Relaxed structures from a DFT study of these cases:
- the sublimation Cu4(C6H15SSi)4(s) → Cu4(C6H15SSi)4(g) (C6H15SSi has SMILES CC(C)(C)[Si](C)(C)[S-]); molecular crystal, 2 formula units per primitive cell
- the sublimation 1/4 Cu4(C6H15SSi)4(s) → CuC6H15SSi(g) (C6H15SSi has SMILES CC(C)(C)[Si](C)(C)[S-]); molecular crystal, 2 formula units per primitive cell
- solid Cu4(C6H15SSi)4 (C6H15SSi has SMILES CC(C)(C)[Si](C)(C)[S-]); molecular crystal, 2 formula units per primitive cell
- gaseous Cu4(C6H15SSi)4 (C6H15SSi has SMILES CC(C)(C)[Si](C)(C)[S-]); 2 formula units per primitive cell
- gaseous CuC6H15SSi, the monomer of Cu4(C6H15SSi)4 (C6H15SSi has SMILES CC(C)(C)[Si](C)(C)[S-]); 2 formula units per primitive cell

They can include metastable forms, forms that only their symmetry keeps from distorting, and reference structures, such as a clean host or a free molecule. Many lattices were held, and may come from another functional.

The crystal (Cu4(C6H15SSi)4), relaxed in rev-vdW-DF2 with the lattice free:
{"group": "P-1", "cell": {"a": 11.303, "b": 13.588, "c": 14.275, "alpha": 65.86, "beta": 77.14, "gamma": 87.57}, "sites": [["C", "2i", 0.0503, 0.6285, 0.6446], ["C", "2i", 0.0722, 0.6742, 0.1286], ["C", "2i", 0.1039, 0.8749, 0.0277], ["C", "2i", 0.1481, 0.4117, 0.0579], ["C", "2i", 0.1673, 0.7694, 0.0755], ["C", "2i", 0.1919, 0.1194, 0.7532], ["C", "2i", 0.1992, 0.6738, 0.7819], ["C", "2i", 0.2258, 0.3175, 0.4895], ["C", "2i", 0.2435, 0.1885, 0.9913], ["C", "2i", 0.2525, 0.4405, 0.7252], ["C", "2i", 0.2605, 0.7535, 0.9869], ["C", "2i", 0.2658, 0.3572, 0.0836], ["C", "2i", 0.2918, 0.3729, 0.1779], ["C", "2i", 0.3001, 0.1154, 0.6684], ["C", "2i", 0.3135, 0.5508, 0.6444], ["C", "2i", 0.3225, 0.6438, 0.2402], ["C", "2i", 0.3376, 0.5525, 0.5336], ["C", "2i", 0.3391, 0.9986, 0.6993], ["C", "2i", 0.3726, 0.4097, 0.9879], ["C", "2i", 0.3757, 0.8853, 0.1097], ["C", "2i", 0.3821, 0.1345, 0.1684], ["C", "2i", 0.3904, 0.1508, 0.4338], ["C", "2i", 0.4067, 0.1872, 0.6613], ["C", "2i", 0.4348, 0.5682, 0.6688], ["Cu", "2i", 0.0911, 0.1102, 0.3824], ["Cu", "2i", 0.0939, 0.9644, 0.2756], ["Cu", "2i", 0.1647, 0.937, 0.5378], ["Cu", "2i", 0.2066, 0.8143, 0.4063], ["H", "2i", 0.0027, 0.6833, 0.1919], ["H", "2i", 0.0072, 0.5557, 0.7138], ["H", "2i", 0.008, 0.3034, 0.3589], ["H", "2i", 0.0256, 0.6695, 0.07], ["H", "2i", 0.0341, 0.8889, 0.0879], ["H", "2i", 0.0533, 0.615, 0.5729], ["H", "2i", 0.0589, 0.8718, 0.9674], ["H", "2i", 0.0705, 0.3788, 0.1261], ["H", "2i", 0.1138, 0.5963, 0.163], ["H", "2i", 0.1153, 0.064, 0.7664], ["H", "2i", 0.124, 0.4013, 0.9915], ["H", "2i", 0.134, 0.7343, 0.7892], ["H", "2i", 0.1502, 0.3286, 0.5477], ["H", "2i", 0.1575, 0.201, 0.7332], ["H", "2i", 0.1588, 0.4995, 0.0358], ["H", "2i", 0.1691, 0.9456, 0.9882], ["H", "2i", 0.1704, 0.5969, 0.8512], ["H", "2i", 0.1726, 0.4198, 0.7031], ["H", "2i", 0.1751, 0.2385, 0.9516], ["H", "2i", 0.1982, 0.347, 0.4137], ["H", "2i", 0.2138, 0.7491, 0.9285], ["H", "2i", 0.2175, 0.1036, 0.0119], ["H", "2i", 0.22, 0.0948, 0.8288], ["H", "2i", 0.2208, 0.3318, 0.2502], ["H", "2i", 0.2226, 0.4377, 0.8053], ["H", "2i", 0.2528, 0.5443, 0.5105], ["H", "2i", 0.2542, 0.5763, 0.2876], ["H", "2i", 0.2646, 0.9435, 0.7077], ["H", "2i", 0.289, 0.7007, 0.7835], ["H", "2i", 0.2948, 0.4599, 0.1615], ["H", "2i", 0.3052, 0.3684, 0.479], ["H", "2i", 0.3083, 0.6782, 0.0165], ["H", "2i", 0.3171, 0.376, 0.7296], ["H", "2i", 0.3291, 0.8215, 0.9447], ["H", "2i", 0.332, 0.2096, 0.9342], ["H", "2i", 0.3425, 0.9649, 0.0666], ["H", "2i", 0.3585, 0.402, 0.9172], ["H", "2i", 0.3655, 0.9693, 0.7759], ["H", "2i", 0.3751, 0.6517, 0.2934], ["H", "2i", 0.3766, 0.0491, 0.1811], ["H", "2i", 0.3803, 0.3423, 0.1943], ["H", "2i", 0.3827, 0.204, 0.3532], ["H", "2i", 0.3829, 0.1364, 0.2445], ["H", "2i", 0.3835, 0.497, 0.9683], ["H", "2i", 0.384, 0.2725, 0.6381], ["H", "2i", 0.3855, 0.6222, 0.1813], ["H", "2i", 0.3874, 0.6279, 0.4737], ["H", "2i", 0.3883, 0.0665, 0.4422], ["H", "2i", 0.3934, 0.4845, 0.5307], ["H", "2i", 0.4179, 0.9917, 0.6412], ["H", "2i", 0.42, 0.8917, 0.1686], ["H", "2i", 0.423, 0.5642, 0.7491], ["H", "2i", 0.4284, 0.1591, 0.7399], ["H", "2i", 0.4458, 0.8662, 0.053], ["H", "2i", 0.4595, 0.374, 0.0039], ["H", "2i", 0.4694, 0.1716, 0.1134], ["H", "2i", 0.4798, 0.1693, 0.4435], ["H", "2i", 0.4802, 0.6471, 0.613], ["H", "2i", 0.4897, 0.1835, 0.6056], ["H", "2i", 0.497, 0.505, 0.6626], ["S", "2i", 0.0775, 0.1385, 0.2239], ["S", "2i", 0.0951, 0.087, 0.5421], ["S", "2i", 0.1127, 0.7954, 0.2988], ["S", "2i", 0.2874, 0.8129, 0.5296], ["Si", "2i", 0.2056, 0.6595, 0.6556], ["Si", "2i", 0.2513, 0.2066, 0.1138], ["Si", "2i", 0.2514, 0.7752, 0.1756], ["Si", "2i", 0.2627, 0.1716, 0.5324]]}

A free molecule (24 C, 4 Cu, 60 H, 4 S and 4 Si atoms), relaxed in rev-vdW-DF2:
96
pbc="F F F"
H -4.543 -2.265 -5.965
H -4.773 -2.474 -4.214
H -5.412 -1.024 -5.035
H -3.781 0.723 -6.008
H -2.022 0.52 -5.797
H -2.925 -0.567 -6.883
H -1.108 -1.577 -4.6
H -2.234 -2.791 -3.938
H -2.064 -2.604 -5.7
H 1.723 3.784 2.689
H 1.863 3.028 4.299
H 2.49 4.671 4.03
H 3.901 4.299 1.348
H 4.614 5.073 2.787
H 5.478 3.749 1.97
H 4.679 3.884 5.01
H 4.125 2.202 5.169
H 5.613 2.571 4.256
H -4.46 0.058 3.544
H -4.27 1.473 4.614
H -5.752 1.275 3.652
H -5.455 3.585 2.689
H -3.957 4.043 1.84
H -3.951 3.822 3.608
H -4.531 0.371 1.012
H -5.755 1.654 1.149
H -4.23 1.973 0.282
H 5.103 -3.116 0.351
H 4.693 -1.852 -0.835
H 3.642 -2.12 0.579
H 3.851 -5.132 -2.565
H 4.816 -3.637 -2.697
H 5.217 -4.852 -1.462
H 3.741 -5.209 0.554
H 2.239 -4.272 0.766
H 2.346 -5.516 -0.507
H -2.894 -2.071 -1.64
H -3.628 -0.731 -0.73
H -4.639 -1.726 -1.804
H -5.627 0.823 -3.339
H -4.681 1.773 -2.168
H -4.428 2.016 -3.911
H 5.943 1.284 1.493
H 5.754 0.388 3.025
H 5.168 -0.316 1.497
H 2.447 -0.74 2.856
H 2.912 0.115 4.349
H 1.472 0.631 3.431
H -0.636 -0.291 2.146
H -2.149 -0.781 2.95
H -2.111 -0.505 1.186
H -1.574 3.287 4.277
H -1.821 1.646 4.936
H -0.311 2.054 4.086
H 1.819 -1.044 -3.624
H 3.226 -0.741 -2.58
H 3.312 -1.989 -3.857
H 0.552 -4.852 -2.178
H 0.187 -3.609 -3.397
H 1.624 -4.642 -3.589
S -1.375 0.936 -2.881
S 2.771 1.741 0.323
S -1.329 2.983 0.922
S 0.667 -1.971 -0.41
Cu -1.405 1.84 -0.914
Cu -0.338 -0.478 -1.617
Cu 0.696 2.258 0.67
Cu 1.688 -0.099 -0.018
C -4.565 -1.728 -4.999
C -2.973 -0.022 -5.923
C -2.092 -2.051 -4.743
C 2.38 3.672 3.569
C 4.478 4.108 2.266
C 4.592 2.921 4.474
C -4.655 1.139 3.637
C -4.361 3.433 2.662
C -4.667 1.456 1.153
C 4.264 -2.626 -0.178
C 4.379 -4.357 -1.986
C 2.907 -4.723 0.015
C -3.643 -1.266 -1.691
C -4.634 1.258 -3.14
C 5.272 0.623 2.062
C 2.5 0.251 3.335
C -1.728 -0.144 2.153
C -1.4 2.216 4.092
C 2.656 -1.529 -3.098
C 1.003 -4.108 -2.852
C -3.222 -1.009 -4.771
C 3.76 3.112 3.192
C -4.046 1.94 2.471
C 3.455 -3.671 -0.962
Si -3.306 -0.072 -3.105
Si 3.586 1.413 2.327
Si -2.152 1.66 2.46
Si 2.014 -2.836 -1.905

A free molecule (24 C, 4 Cu, 60 H, 4 S and 4 Si atoms), relaxed in rev-vdW-DF2:
96
pbc="F F F"
H -4.199 -4.932 4.769
H -4.359 -3.19 4.455
H -5.239 -4.367 3.443
H -3.934 -5.927 1.858
H -2.161 -5.79 1.727
H -2.902 -6.432 3.216
H -0.894 -4.081 3.188
H -1.794 -3.012 4.297
H -1.69 -4.756 4.633
H 3.416 4.051 -4.262
H 4.877 3.056 -4.508
H 3.775 3.373 -5.866
H 1.096 2.983 -4.477
H 1.531 2.237 -6.033
H 0.922 1.221 -4.702
H 3.619 0.895 -6.301
H 4.667 0.52 -4.913
H 3.055 -0.228 -5.037
H -4.849 3.861 -1.663
H -3.273 4.479 -1.101
H -3.937 5.014 -2.661
H -1.837 4.32 -3.885
H -1.183 2.673 -3.7
H -1.122 3.82 -2.334
H -4.966 2.267 -3.683
H -4.052 3.457 -4.639
H -3.471 1.776 -4.521
H 5.404 1.091 2.084
H 4.865 -0.406 1.282
H 3.794 1.02 1.321
H 4.639 -1.159 5.001
H 5.364 -1.694 3.461
H 5.885 -0.168 4.209
H 4.382 1.859 4.236
H 2.741 1.792 3.542
H 3.111 0.917 5.051
H -2.526 -1.007 3.033
H -3.427 -0.469 1.599
H -4.306 -1.142 2.991
H -5.716 -3.278 1.209
H -4.901 -2.53 -0.188
H -4.739 -4.276 0.096
H 4.867 1.286 -0.894
H 5.406 0.722 -2.492
H 5.357 2.469 -2.131
H 2.189 2.774 -0.563
H 2.576 3.936 -1.859
H 1.074 2.975 -1.937
H -4.559 0.056 -0.303
H -5.174 1.723 -0.409
H -5.272 0.636 -1.822
H -1.777 1.111 0.639
H -0.878 2.284 -0.34
H -2.356 2.792 0.525
H 2.045 -3.323 1.752
H 3.329 -2.397 0.944
H 3.68 -3.276 2.46
H 1.314 -0.878 5.168
H 0.821 -2.397 4.385
H 2.408 -2.288 5.183
S -1.528 -3.188 0.34
S 2.202 -0.378 -2.175
S -2.083 -0.138 -2.681
S 0.9 0.021 1.933
Cu -1.784 -1.603 -1.114
Cu -0.302 -1.569 1.083
Cu 0.055 -0.128 -2.333
Cu 1.531 -0.163 -0.132
C -4.289 -4.176 3.968
C -3.015 -5.68 2.414
C -1.791 -4.008 3.825
C 3.815 3.164 -4.781
C 1.556 2.094 -4.937
C 3.622 0.699 -5.213
C -3.835 4.143 -1.988
C -1.735 3.472 -3.182
C -3.949 2.593 -3.957
C 4.528 0.44 1.905
C 5.008 -0.815 4.021
C 3.511 1.2 4.064
C -3.388 -1.236 2.387
C -4.8 -3.297 0.596
C 4.839 1.509 -1.971
C 2.136 2.946 -1.65
C -4.647 0.931 -0.966
C -1.891 1.969 -0.043
C 2.921 -2.678 1.927
C 1.677 -1.731 4.575
C -3.076 -4.27 3.024
C 3.004 1.893 -4.466
C -3.122 2.995 -2.726
C 3.937 -0.028 3.243
Si -3.274 -2.962 1.642
Si 3.061 1.595 -2.577
Si -2.947 1.513 -1.529
Si 2.433 -1.173 2.945

A free molecule (6 C, 1 Cu, 15 H, 1 S and 1 Si atoms), relaxed in rev-vdW-DF2:
24
pbc="F F F"
H 1.817 -1.705 1.409
H 0.922 -2.127 -0.068
H 2.159 -0.841 -0.106
H 1.746 1.38 1.13
H 0.224 1.641 2.016
H 1.416 0.457 2.615
H -1.571 -0.225 2.071
H -1.276 -1.763 1.223
H -0.324 -1.352 2.669
H -2.133 -1.388 -1.146
H -1.743 -0.501 -2.635
H -0.584 -1.686 -1.987
H 1.602 0.588 -2.054
H 0.354 1.679 -2.7
H 1.268 2.148 -1.25
Cu -2.691 2.533 -1.848
S -1.972 1.896 -0.012
C 1.351 -1.285 0.498
C 0.951 0.876 1.703
C -0.787 -0.932 1.757
C -1.315 -0.91 -1.706
C 0.806 1.296 -1.771
C 0.285 -0.247 0.893
Si -0.506 0.466 -0.704

A free molecule (6 C, 1 Cu, 15 H, 1 S and 1 Si atoms), relaxed in rev-vdW-DF2:
24
pbc="F F F"
H 2.643 -0.384 -0.685
H 2.24 -1.825 0.129
H 1.346 -1.541 -1.373
H 1.978 -0.193 2.091
H 1.879 1.298 1.109
H 0.546 0.855 2.201
H -1.072 -1.056 1.58
H -0.66 -2.139 0.228
H 0.369 -2.091 1.681
H -1.094 2.433 1.146
H -2.395 2.329 -0.058
H -2.232 1.054 1.174
H -2.299 -0.935 -1.172
H -2.228 0.323 -2.434
H -1.011 -0.964 -2.409
Cu 1.93 0.756 -1.793
S 0.481 2.263 -1.899
C 1.725 -1.043 -0.463
C 1.295 0.45 1.504
C -0.237 -1.472 0.995
C -1.667 1.736 0.518
C -1.618 -0.305 -1.767
C 0.628 -0.355 0.378
Si -0.547 0.807 -0.681
